Relaxed crystal structures

Li4Fe3TiO8 (C2/m), relaxed in r2SCAN+U:
{"group": "C2/m", "cell": {"a": 10.204, "b": 5.968, "c": 5.934, "beta": 125.34}, "sites": [["Li", "2a", 0, 0, 0], ["Li", "2b", 0, 0.5, 0], ["Li", "4f", 0.25, 0.25, 0.5], ["Fe", "2c", 0, 0, 0.5], ["Fe", "4e", 0.25, 0.25, 0], ["Ti", "2d", 0, 0.5, 0.5], ["O", "4i", 0.2439, 0, 0.7646], ["O", "4i", 0.2594, 0, 0.2521], ["O", "8j", 0.0069, 0.2695, 0.7455]]}

Li2Fe4O7 (C2), relaxed in r2SCAN+U:
{"group": "C2", "cell": {"a": 10.002, "b": 4.519, "c": 7.137, "beta": 99}, "sites": [["Fe", "4c", 0.2131, 0.5, 0.1473], ["Fe", "4c", 0.9305, 0.4968, 0.2929], ["Li", "4c", 0.1432, -0.0018, 0.4253], ["O", "4c", 0.0768, 0.2953, 0.2325], ["O", "4c", 0.8383, 0.7192, 0.083], ["O", "4c", 0.2922, 0.7442, 0.3456], ["O", "2b", 0, 0.7379, 0.5]]}

LiFe5O8 (R-3m), relaxed in r2SCAN+U:
{"group": "R-3m", "cell": {"a": 5.916, "c": 14.345}, "sites": [["Li", "3a", 0, 0, 0], ["Fe", "9d", 0.5, 0, 0.5], ["Fe", "6c", 0, 0, 0.3798], ["O", "6c", 0, 0, 0.2458], ["O", "18h", 0.1602, -0.1602, 0.0897]]}

LiFeO2 (I-42d), relaxed in PBE+U:
{"group": "I-42d", "cell": {"a": 4.52, "c": 8.891}, "sites": [["Fe", "4a", 0, 0, 0], ["Li", "4b", 0, 0, 0.5], ["O", "8d", 0.2285, 0.25, 0.125]]}
